Relaxed structures from a DFT study of Sn on Si's site at the perfect screw dislocation in Si (Fd-3m)

They can include metastable forms and reference structures, such as a clean host or a free molecule. Learned potentials proposed many of the starting structures, and made any amorphous part.

The defect in the dipole's cell (Si575Sn, charge -2), relaxed in r2SCAN:
576
Lattice="20.3435 -18.8596 1.9249 19.8426 18.8596 -1.9245 0 0 15.3992" pbc="T T T"
Si 28.892 9.819 -0.96
Si 13.285 8.967 -0.688
Si 26.657 9.078 -0.739
Si 13.278 6.612 -0.623
Si 15.505 9.774 -0.553
Si 24.415 13.01 -0.579
Si 17.761 5.879 -0.462
Si 24.43 5.95 -0.546
Si 19.979 6.687 -0.453
Si 19.974 9.043 -0.495
Si 22.195 9.849 -0.538
Si 15.507 12.131 -0.522
Si 22.191 12.207 -0.488
Si 17.726 12.936 -0.448
Si 17.787 3.526 -0.32
Si 17.707 15.291 -0.318
Si 19.917 16.109 -0.296
Si 15.731 0.367 -0.025
Si 39.066 0.389 0.006
Si 19.853 18.459 -0.046
Si 13.567 -0.451 0.052
Si 5.595 0.445 0.081
Si 28.802 0.549 0.222
Si 24.649 -3.504 0.403
Si 13.505 -2.81 0.364
Si 5.482 2.788 0.363
Si 34.526 3.475 0.385
Si 32.307 2.655 0.504
Si 11.319 -3.697 0.647
Si 26.867 -2.692 0.559
Si 7.715 3.509 0.613
Si 11.307 -6.016 0.719
Si 7.708 5.883 0.708
Si 29.152 -6.687 0.837
Si 30.018 6.675 0.842
Si 30.022 9.033 0.917
Si 9.055 -6.683 1.041
Si 9.927 9.013 0.974
Si 9.925 6.65 1.054
Si 31.363 -5.905 1.183
Si 27.754 3.688 1.221
Si 27.766 6.007 1.16
Si 12.161 9.762 1.193
Si 25.547 9.85 1.235
Si 31.358 -3.53 1.275
Si 14.408 5.848 1.347
Si 25.547 12.214 1.297
Si 6.766 -2.662 1.375
Si 12.201 2.681 1.352
Si 16.63 6.648 1.438
Si 23.321 6.712 1.401
Si 16.627 9.004 1.388
Si 23.318 9.069 1.37
Si 18.848 9.809 1.429
Si 14.384 12.913 1.391
Si 4.548 -3.486 1.497
Si 33.59 -2.805 1.524
Si 25.548 2.841 1.496
Si 14.421 3.49 1.494
Si 21.102 5.907 1.479
Si 18.842 12.164 1.471
Si 21.059 12.972 1.46
Si 10.282 -0.548 1.606
Si 18.91 2.738 1.637
Si 21.122 3.551 1.612
Si 21.033 15.325 1.6
Si 25.432 0.502 1.714
Si 33.487 -0.461 1.797
Si 23.309 -0.382 1.898
Si 2.2 0.419 1.906
Si 12.401 0.357 1.887
Si 18.985 0.388 1.906
Si 35.707 0.361 1.902
Si 16.779 -0.429 1.958
Si 6.673 -0.338 2.029
Si 19.155 -16.12 2.181
Si 21.366 -15.304 2.204
Si 21.284 -3.537 2.216
Si 16.833 -2.782 2.192
Si 21.344 -12.95 2.336
Si 19.088 -6.698 2.343
Si 14.62 -3.587 2.294
Si 23.499 -2.724 2.265
Si 35.653 2.704 2.262
Si 4.357 3.577 2.288
Si 16.88 -12.217 2.374
Si 23.563 -12.148 2.412
Si 16.874 -9.858 2.426
Si 23.563 -9.791 2.445
Si 19.096 -9.055 2.385
Si 14.632 -5.941 2.423
Si 21.307 -5.893 2.355
Si 14.657 -13.021 2.462
Si 25.792 -6.634 2.521
Si 10.155 -2.771 2.515
Si 31.173 3.513 2.547
Si 12.414 -9.085 2.622
Si 25.785 -8.988 2.582
Si 12.417 -6.737 2.631
Si 28.049 -3.525 2.597
Si 28.038 -5.887 2.701
Si 28.971 0.611 2.692
Si 8.812 2.867 2.66
Si 31.165 5.869 2.694
Si 8.707 0.561 2.934
Si 28.894 9.829 2.897
Si 7.935 -5.865 3.032
Si 11.058 5.849 3.047
Si 32.511 -6.747 3.108
Si 28.932 2.894 3.058
Si 26.663 6.713 3.148
Si 26.664 9.071 3.139
Si 7.946 -3.497 3.153
Si 30.256 -2.78 3.223
Si 11.061 3.484 3.188
Si 13.282 6.637 3.232
Si 13.278 8.999 3.167
Si 24.437 5.934 3.325
Si 15.505 9.782 3.297
Si 22.192 9.843 3.308
Si 15.502 12.138 3.327
Si 24.412 13 3.26
Si 34.719 -3.592 3.443
Si 17.755 5.872 3.386
Si 19.975 6.68 3.394
Si 19.971 9.036 3.352
Si 22.189 12.199 3.358
Si 17.721 12.942 3.403
Si 36.931 -2.784 3.547
Si 3.399 -2.716 3.478
Si 15.56 2.7 3.476
Si 17.776 3.515 3.525
Si 24.45 3.578 3.451
Si 17.699 15.298 3.536
Si 22.239 2.771 3.559
Si 19.91 16.111 3.558
Sn 26.802 -0.34 3.729
Si 3.243 -0.376 3.822
Si 36.878 -0.43 3.78
Si 15.603 0.358 3.832
Si 22.293 0.421 3.83
Si 39.084 0.387 3.832
Si 19.834 18.46 3.828
Si 13.379 -0.459 3.933
Si 20.102 -0.399 3.859
Si 5.407 0.44 3.9
Si 32.539 0.353 3.853
Si 22.491 -16.091 4.104
Si 18.027 -15.345 4.139
Si 17.954 -3.566 4.131
Si 20.166 -2.751 4.111
Si 30.426 -0.552 4.103
Si 13.491 -2.802 4.213
Si 5.468 2.798 4.214
Si 34.52 3.489 4.249
Si 18.002 -12.989 4.279
Si 24.684 -12.93 4.34
Si 20.221 -12.183 4.271
Si 20.214 -9.828 4.312
Si 15.758 -6.721 4.336
Si 22.426 -6.675 4.305
Si 17.975 -5.92 4.262
Si 24.624 -3.526 4.261
Si 13.548 -12.226 4.434
Si 15.76 -9.076 4.367
Si 22.435 -9.029 4.356
Si 24.646 -5.88 4.405
Si 26.871 -2.836 4.435
Si 32.3 2.679 4.382
Si 26.908 -12.152 4.512
Si 13.543 -9.877 4.502
Si 26.911 -9.797 4.525
Si 11.259 -3.524 4.462
Si 7.654 3.684 4.499
Si 11.266 -5.9 4.556
Si 7.669 6.003 4.573
Si 29.151 -6.693 4.702
Si 30.02 6.654 4.685
Si 29.142 -9.05 4.772
Si 9.931 9.022 4.828
Si 30.018 9.017 4.763
Si 9.05 -6.667 4.899
Si 9.921 6.665 4.9
Si 31.403 -6.022 5.021
Si 27.803 5.876 5.025
Si 31.422 -3.702 5.091
Si 27.81 3.496 5.115
Si 12.16 9.777 5.07
Si 25.533 9.872 5.082
Si 25.533 12.225 5.15
Si 6.775 -2.695 5.194
Si 12.211 2.65 5.229
Si 14.407 5.835 5.194
Si 16.627 9.002 5.236
Si 23.312 9.072 5.219
Si 4.554 -3.503 5.334
Si 14.429 3.473 5.348
Si 21.094 5.91 5.328
Si 16.63 6.644 5.288
Si 23.311 6.716 5.251
Si 18.85 9.808 5.277
Si 18.846 12.165 5.317
Si 14.387 12.913 5.25
Si 21.066 12.975 5.307
Si 33.608 -2.814 5.375
Si 25.563 2.813 5.399
Si 21.044 15.331 5.445
Si 8.69 0.534 5.455
Si 18.902 2.739 5.483
Si 21.113 3.555 5.46
Si 33.683 -0.457 5.694
Si 6.572 -0.371 5.734
Si 18.965 0.387 5.732
Si 16.775 -0.433 5.76
Si 23.423 -0.376 5.785
Si 2.197 0.417 5.805
Si 35.842 0.363 5.769
Si 25.606 0.493 5.81
Si 12.3 0.325 5.879
Si 19.162 -16.123 6.026
Si 16.826 -2.783 6.031
Si 21.373 -15.313 6.05
Si 14.615 -3.593 6.139
Si 21.287 -3.531 6.071
Si 23.504 -2.721 6.127
Si 35.675 2.703 6.106
Si 4.354 3.575 6.145
Si 21.349 -12.958 6.185
Si 16.882 -12.21 6.229
Si 19.097 -9.05 6.238
Si 19.091 -6.694 6.198
Si 21.31 -5.888 6.208
Si 14.661 -13.013 6.324
Si 23.568 -12.157 6.263
Si 16.876 -9.853 6.279
Si 23.561 -9.803 6.295
Si 14.631 -5.947 6.264
Si 12.406 -9.087 6.445
Si 25.789 -9.026 6.429
Si 12.407 -6.729 6.434
Si 25.783 -6.667 6.369
Si 8.819 2.755 6.366
Si 31.125 3.479 6.426
Si 28.024 -3.558 6.458
Si 10.163 -2.88 6.507
Si 28.018 -5.91 6.575
Si 30.358 -0.577 6.638
Si 31.134 5.849 6.552
Si 28.891 9.817 6.74
Si 10.266 -0.574 6.783
Si 7.919 -5.861 6.89
Si 30.265 -2.887 6.931
Si 11.042 5.845 6.889
Si 32.508 -6.728 7.006
Si 7.915 -3.497 7.032
Si 11.028 3.478 7.009
Si 26.652 6.724 6.951
Si 13.285 8.967 7.012
Si 26.657 9.073 6.96
Si 28.914 2.753 7.065
Si 13.278 6.612 7.076
Si 15.505 9.774 7.147
Si 24.415 13.01 7.119
Si 17.761 5.879 7.237
Si 24.428 5.95 7.173
Si 19.979 6.686 7.247
Si 19.974 9.043 7.204
Si 22.195 9.85 7.16
Si 15.508 12.131 7.178
Si 22.191 12.207 7.21
Si 34.718 -3.594 7.3
Si 3.419 -2.718 7.32
Si 15.577 2.708 7.334
Si 24.435 3.603 7.307
Si 17.726 12.935 7.252
Si 36.927 -2.782 7.408
Si 22.23 2.77 7.402
Si 17.787 3.525 7.379
Si 17.707 15.29 7.383
Si 19.918 16.108 7.403
Si 32.395 0.32 7.551
Si 3.372 -0.375 7.679
Si 20.06 -0.402 7.696
Si 36.883 -0.433 7.682
Si 15.732 0.366 7.674
Si 22.258 0.416 7.653
Si 39.07 0.389 7.708
Si 19.856 18.459 7.655
Si 13.567 -0.452 7.751
Si 26.66 -0.374 7.76
Si 5.596 0.444 7.781
Si 22.486 -16.09 7.965
Si 18.04 -15.336 7.985
Si 17.941 -3.565 7.979
Si 20.151 -2.753 7.958
Si 28.787 0.532 7.978
Si 18.011 -12.983 8.127
Si 20.229 -12.178 8.117
Si 17.964 -5.921 8.112
Si 24.642 -3.511 8.108
Si 13.505 -2.81 8.063
Si 5.482 2.788 8.063
Si 34.524 3.471 8.086
Si 24.686 -12.93 8.2
Si 20.221 -9.823 8.161
Si 15.75 -9.081 8.219
Si 22.441 -9.021 8.204
Si 15.744 -6.724 8.188
Si 22.435 -6.665 8.156
Si 32.305 2.646 8.205
Si 13.523 -12.229 8.287
Si 13.522 -9.865 8.35
Si 24.659 -5.869 8.251
Si 11.319 -3.698 8.346
Si 26.864 -2.707 8.26
Si 7.715 3.508 8.314
Si 26.903 -12.135 8.411
Si 26.909 -9.785 8.404
Si 11.306 -6.017 8.419
Si 7.709 5.882 8.408
Si 30.014 6.67 8.541
Si 29.148 -9.051 8.631
Si 29.152 -6.692 8.559
Si 30.02 9.029 8.618
Si 9.055 -6.684 8.741
Si 9.928 9.009 8.68
Si 9.926 6.647 8.757
Si 31.364 -5.905 8.886
Si 27.747 3.682 8.932
Si 27.762 6.002 8.863
Si 12.162 9.761 8.893
Si 25.546 9.852 8.933
Si 31.361 -3.529 8.975
Si 14.407 5.848 9.046
Si 25.547 12.216 8.996
Si 6.766 -2.662 9.074
Si 12.2 2.68 9.05
Si 16.63 6.648 9.137
Si 23.315 6.724 9.107
Si 16.627 9.004 9.087
Si 23.315 9.077 9.072
Si 18.847 9.809 9.128
Si 14.385 12.913 9.091
Si 4.548 -3.486 9.196
Si 33.592 -2.805 9.225
Si 25.559 2.8 9.225
Si 14.42 3.49 9.193
Si 21.099 5.909 9.18
Si 18.842 12.164 9.171
Si 21.059 12.973 9.158
Si 10.281 -0.548 9.303
Si 18.908 2.739 9.338
Si 21.119 3.552 9.314
Si 21.033 15.326 9.3
Si 33.48 -0.46 9.499
Si 23.329 -0.382 9.624
Si 2.202 0.42 9.607
Si 12.4 0.356 9.584
Si 18.974 0.389 9.613
Si 25.493 0.442 9.573
Si 35.704 0.361 9.603
Si 16.771 -0.43 9.66
Si 6.673 -0.338 9.729
Si 19.156 -16.119 9.881
Si 21.367 -15.303 9.904
Si 21.276 -3.539 9.916
Si 16.83 -2.783 9.892
Si 21.345 -12.949 10.036
Si 19.087 -6.699 10.044
Si 14.619 -3.588 9.995
Si 23.488 -2.724 9.966
Si 35.655 2.704 9.962
Si 4.358 3.578 9.988
Si 16.878 -12.219 10.075
Si 23.564 -12.146 10.113
Si 16.873 -9.86 10.126
Si 23.564 -9.789 10.146
Si 19.094 -9.056 10.085
Si 14.631 -5.943 10.124
Si 21.305 -5.893 10.056
Si 14.655 -13.025 10.163
Si 25.791 -6.631 10.222
Si 10.155 -2.77 10.214
Si 31.155 3.483 10.247
Si 12.412 -9.088 10.322
Si 25.785 -8.986 10.284
Si 12.415 -6.739 10.331
Si 28.042 -3.499 10.298
Si 28.029 -5.868 10.413
Si 8.812 2.866 10.36
Si 31.151 5.848 10.392
Si 28.806 0.557 10.502
Si 8.707 0.56 10.633
Si 28.893 9.831 10.595
Si 7.935 -5.864 10.731
Si 11.06 5.845 10.747
Si 32.513 -6.747 10.809
Si 28.906 2.865 10.769
Si 26.659 6.72 10.846
Si 26.662 9.076 10.837
Si 7.946 -3.496 10.853
Si 30.256 -2.777 10.921
Si 11.061 3.481 10.888
Si 13.283 6.636 10.932
Si 13.28 8.998 10.867
Si 24.435 5.939 11.022
Si 15.506 9.782 10.997
Si 22.189 9.851 11.008
Si 15.503 12.138 11.027
Si 24.412 13.002 10.959
Si 34.719 -3.591 11.144
Si 24.449 3.584 11.148
Si 17.752 5.873 11.086
Si 19.972 6.682 11.094
Si 19.97 9.038 11.052
Si 22.188 12.205 11.058
Si 17.721 12.943 11.103
Si 36.931 -2.784 11.247
Si 3.4 -2.716 11.177
Si 15.557 2.701 11.175
Si 17.773 3.517 11.224
Si 17.699 15.299 11.236
Si 22.239 2.77 11.259
Si 19.91 16.111 11.258
Si 26.773 -0.339 11.419
Si 3.244 -0.376 11.522
Si 36.878 -0.43 11.478
Si 15.595 0.359 11.532
Si 22.286 0.419 11.535
Si 32.508 0.358 11.544
Si 39.084 0.388 11.531
Si 19.834 18.46 11.527
Si 13.373 -0.459 11.632
Si 20.095 -0.4 11.562
Si 5.408 0.441 11.6
Si 22.492 -16.091 11.803
Si 18.029 -15.343 11.839
Si 17.951 -3.568 11.832
Si 20.162 -2.752 11.812
Si 30.392 -0.553 11.818
Si 13.49 -2.802 11.912
Si 5.468 2.798 11.913
Si 34.52 3.49 11.947
Si 18.004 -12.986 11.979
Si 24.685 -12.929 12.04
Si 20.224 -12.178 11.97
Si 20.219 -9.821 12.012
Si 15.754 -6.725 12.036
Si 22.438 -6.657 12.005
Si 17.972 -5.922 11.962
Si 24.639 -3.488 11.951
Si 13.537 -12.24 12.133
Si 15.755 -9.082 12.067
Si 22.442 -9.016 12.056
Si 24.662 -5.851 12.103
Si 26.858 -2.666 12.076
Si 32.3 2.682 12.082
Si 26.909 -12.151 12.211
Si 13.537 -9.886 12.201
Si 26.912 -9.796 12.225
Si 11.258 -3.524 12.161
Si 7.655 3.683 12.199
Si 11.265 -5.899 12.255
Si 7.669 6.002 12.272
Si 29.149 -6.687 12.401
Si 30.02 6.656 12.382
Si 29.141 -9.046 12.472
Si 9.932 9.019 12.523
Si 30.019 9.018 12.461
Si 9.05 -6.666 12.598
Si 9.922 6.663 12.598
Si 31.403 -6.022 12.72
Si 27.802 5.893 12.722
Si 31.418 -3.702 12.791
Si 27.805 3.521 12.807
Si 12.16 9.776 12.769
Si 25.532 9.875 12.781
Si 25.533 12.228 12.849
Si 6.775 -2.694 12.893
Si 12.211 2.65 12.93
Si 14.407 5.835 12.894
Si 23.307 6.725 12.944
Si 16.627 9.003 12.936
Si 23.31 9.078 12.916
Si 14.387 12.913 12.949
Si 4.555 -3.502 13.034
Si 14.429 3.473 13.048
Si 21.092 5.912 13.026
Si 16.629 6.644 12.989
Si 18.849 9.809 12.977
Si 18.846 12.166 13.017
Si 21.066 12.977 13.008
Si 33.604 -2.812 13.074
Si 25.575 2.794 13.071
Si 21.044 15.333 13.146
Si 8.691 0.534 13.155
Si 18.899 2.74 13.181
Si 21.11 3.556 13.157
Si 25.694 0.448 13.35
Si 33.669 -0.453 13.382
Si 6.572 -0.371 13.434
Si 18.952 0.388 13.426
Si 16.766 -0.433 13.457
Si 23.464 -0.37 13.461
Si 2.197 0.417 13.504
Si 35.833 0.364 13.462
Si 12.299 0.325 13.58
Si 19.163 -16.122 13.726
Si 21.374 -15.311 13.75
Si 16.824 -2.783 13.732
Si 14.614 -3.593 13.839
Si 21.291 -3.527 13.769
Si 23.508 -2.713 13.822
Si 35.674 2.704 13.804
Si 4.354 3.576 13.844
Si 21.35 -12.956 13.884
Si 16.881 -12.209 13.927
Si 19.098 -9.048 13.937
Si 19.093 -6.692 13.897
Si 21.314 -5.884 13.908
Si 14.66 -13.012 14.023
Si 23.569 -12.153 13.962
Si 16.877 -9.852 13.978
Si 23.564 -9.797 13.994
Si 14.63 -5.947 13.964
Si 12.406 -9.086 14.144
Si 25.792 -9.017 14.127
Si 12.407 -6.729 14.133
Si 25.788 -6.655 14.065
Si 28.008 -3.501 14.121
Si 8.819 2.755 14.066
Si 31.131 3.49 14.121
Si 10.163 -2.879 14.207
Si 31.138 5.857 14.25
Si 28.013 -5.87 14.254
Si 30.376 -0.58 14.325
Si 10.266 -0.573 14.485
Si 7.919 -5.86 14.589
Si 30.259 -2.884 14.63
Si 11.042 5.845 14.588
Si 26.652 6.731 14.649
Si 32.508 -6.729 14.704
Si 7.915 -3.496 14.731
Si 28.919 2.774 14.743
Si 11.028 3.478 14.709
Si 34.716 -3.593 14.998
Si 3.419 -2.717 15.02
Si 15.577 2.708 15.034
Si 24.433 3.603 14.973
Si 36.925 -2.782 15.107
Si 22.23 2.771 15.096
Si 32.401 0.327 15.253
Si 22.261 0.414 15.322
Si 3.372 -0.374 15.379
Si 20.061 -0.402 15.377
Si 26.675 -0.366 15.38
Si 36.879 -0.433 15.376
Si 22.486 -16.09 15.664
Si 18.04 -15.336 15.684
Si 17.944 -3.563 15.678
Si 20.155 -2.751 15.656
Si 18.012 -12.982 15.826
Si 20.229 -12.176 15.816
Si 17.965 -5.919 15.811
Si 24.686 -12.929 15.899
Si 20.222 -9.821 15.86
Si 15.751 -9.078 15.917
Si 22.443 -9.018 15.903
Si 15.746 -6.722 15.886
Si 22.439 -6.661 15.855
Si 24.664 -5.863 15.95
Si 13.526 -12.225 15.986
Si 13.524 -9.861 16.049
Si 26.903 -12.133 16.108
Si 26.909 -9.783 16.1
Si 29.148 -9.046 16.319
